Relaxed structures: Pnnm OsSb2(101) on P42/mnm SnO2(110)

1 cell of OsSb2(101) on 2 of SnO2(110), with [010] along [001]; the film is strained by −0.7% and −4.4% in the plane and +1.3% along its normal. The learned potential PET-MAD placed the film on the substrate, for up to three pairs of terminations. DFT then relaxed up to 6 Å on each side of the interface, with the rest of the substrate held and the rest of the film rigid, and the same atoms of each slab alone.

The interface (48 O, 16 Os, 32 Sb and 24 Sn atoms), relaxed in r2SCAN+rVV10:
120
Lattice="6.4097 0 0 0 6.7203 0 0 0 56" pbc="T T F"
O 3.204 0 6.948
O 6.409 0 6.948
O 1.602 2.111 8.121
O 4.807 2.111 8.121
O 1.602 4.6 8.118
O 4.806 4.6 8.118
Sn 1.602 6.716 8.113
Sn 4.807 6.716 8.113
Sn 3.204 3.356 8.384
Sn 6.409 3.356 8.384
O 0.001 6.716 9.561
O 3.206 6.716 9.561
O -0.001 3.359 10.377
O 3.204 3.359 10.377
Sn 0 6.718 11.607
Sn 3.205 6.718 11.607
O 1.603 1.313 11.654
O 4.807 1.313 11.654
Sn 1.602 3.358 11.697
Sn 4.807 3.358 11.697
O 1.602 5.403 11.655
O 4.807 5.403 11.655
O 0 3.36 12.953
O 3.205 3.36 12.953
O 0 0 13.701
O 3.205 0 13.701
Sn 1.602 0 15.007
Sn 4.807 0 15.007
O 1.602 2.054 15.007
O 4.807 2.054 15.007
Sn 0 3.36 15.007
Sn 3.205 3.36 15.007
O 1.602 4.666 15.007
O 4.807 4.666 15.007
O 0 0 16.314
O 3.205 0 16.314
O 0 3.36 17.061
O 3.205 3.36 17.061
Sn 0 0 18.367
Sn 3.205 0 18.367
O 1.602 1.306 18.367
O 4.807 1.306 18.367
Sn 1.602 3.36 18.367
Sn 4.807 3.36 18.367
O 1.602 5.414 18.367
O 4.807 5.414 18.367
O 0 3.36 19.674
O 3.205 3.36 19.674
O 0 0 20.422
O 3.205 0 20.422
O 1.604 2.051 21.695
O 4.801 2.055 21.738
Sn 0.004 3.353 21.7
Sn 3.196 3.359 21.684
O 1.598 4.665 21.713
O 4.807 4.658 21.749
Sn 1.584 6.719 21.745
Sn 4.828 6.718 21.76
O 3.195 6.713 23.035
O 0.014 0.017 23.11
O 0.024 3.31 23.733
O 3.15 3.337 23.721
Sn 4.769 3.333 24.919
O 4.84 5.366 25
O 4.781 1.298 25.099
Sn 1.593 3.332 25.055
O 1.589 5.376 25.137
Sn 3.205 6.672 25.05
O 1.64 1.29 25.18
Sn 0.012 6.719 25.339
O 6.324 3.311 26.279
O 3.201 3.369 26.334
Sb 4.109 6.033 27.751
Sb 5.705 2.615 28.073
Os 3.352 3.576 28.437
Os 6.402 0.199 28.521
Sb 2.345 1.268 28.879
Sb 1.027 4.618 28.909
Sb 4.2 4.533 30.711
Sb 5.611 1.143 30.807
Os 3.29 2.137 31.295
Os 0.123 5.482 31.304
Sb 0.977 3.09 31.818
Sb 2.442 6.453 31.806
Sb 4.191 3.034 33.616
Sb 5.631 6.4 33.619
Os 3.307 0.634 34.158
Os 0.103 3.994 34.16
Sb 0.99 1.599 34.697
Sb 2.426 4.95 34.698
Sb 4.191 1.508 36.49
Sb 5.631 4.874 36.493
Os 0.103 2.467 37.033
Os 3.307 5.828 37.032
Sb 0.99 0.073 37.571
Sb 2.426 3.423 37.572
Sb 5.631 3.348 39.367
Sb 4.191 6.702 39.364
Os 0.103 0.941 39.907
Os 3.307 4.301 39.905
Sb 2.426 1.897 40.446
Sb 0.99 5.267 40.444
Sb 5.631 1.821 42.24
Sb 4.191 5.175 42.237
Os 3.307 2.775 42.779
Os 0.103 6.135 42.781
Sb 2.426 0.37 43.319
Sb 0.99 3.74 43.318
Sb 5.638 0.303 45.137
Sb 4.187 3.661 45.133
Os 3.32 1.285 45.613
Os 0.095 4.644 45.614
Sb 0.998 2.227 46.176
Sb 2.42 5.584 46.173
Sb 4.204 2.061 48.176
Sb 5.621 5.424 48.175
Os 0.173 3.042 48.417
Os 3.241 6.401 48.414
Sb 1.012 0.722 49.096
Sb 2.404 4.079 49.095

The strained slab of Pnnm OsSb2(101) alone (16 Os and 32 Sb atoms), relaxed in r2SCAN+rVV10:
48
Lattice="6.4097 0 0 0 6.7203 0 0 0 34.56" pbc="T T F"
Sb 5.594 2.549 6.57
Sb 4.14 5.909 6.57
Os 6.356 0.233 7.395
Os 3.379 3.593 7.395
Sb 2.349 1.241 7.616
Sb 0.975 4.601 7.616
Sb 5.566 1.125 9.6
Sb 4.168 4.486 9.601
Os 3.236 2.059 10.108
Os 0.089 5.42 10.11
Sb 0.943 3.05 10.63
Sb 2.382 6.409 10.632
Sb 4.149 2.982 12.431
Sb 5.59 6.348 12.434
Os 3.265 0.582 12.973
Os 0.062 3.942 12.974
Sb 0.948 1.547 13.511
Sb 2.384 4.897 13.513
Sb 4.149 1.456 15.305
Sb 5.59 4.822 15.308
Os 0.062 2.415 15.848
Os 3.265 5.776 15.846
Sb 0.948 0.021 16.385
Sb 2.384 3.371 16.387
Sb 5.59 3.295 18.181
Sb 4.149 6.649 18.178
Os 0.062 0.889 18.722
Os 3.265 4.249 18.72
Sb 2.384 1.845 19.26
Sb 0.948 5.215 19.259
Sb 5.59 1.769 21.055
Sb 4.149 5.123 21.052
Os 3.265 2.723 21.594
Os 0.062 6.083 21.595
Sb 2.384 0.318 22.134
Sb 0.948 3.688 22.133
Sb 4.146 3.609 23.948
Sb 5.597 0.251 23.951
Os 3.279 1.233 24.428
Os 0.053 4.592 24.428
Sb 0.956 2.175 24.99
Sb 2.378 5.532 24.988
Sb 4.162 2.008 26.991
Sb 5.579 5.371 26.99
Os 0.132 2.99 27.232
Os 3.2 6.349 27.229
Sb 0.97 0.67 27.911
Sb 2.362 4.027 27.909
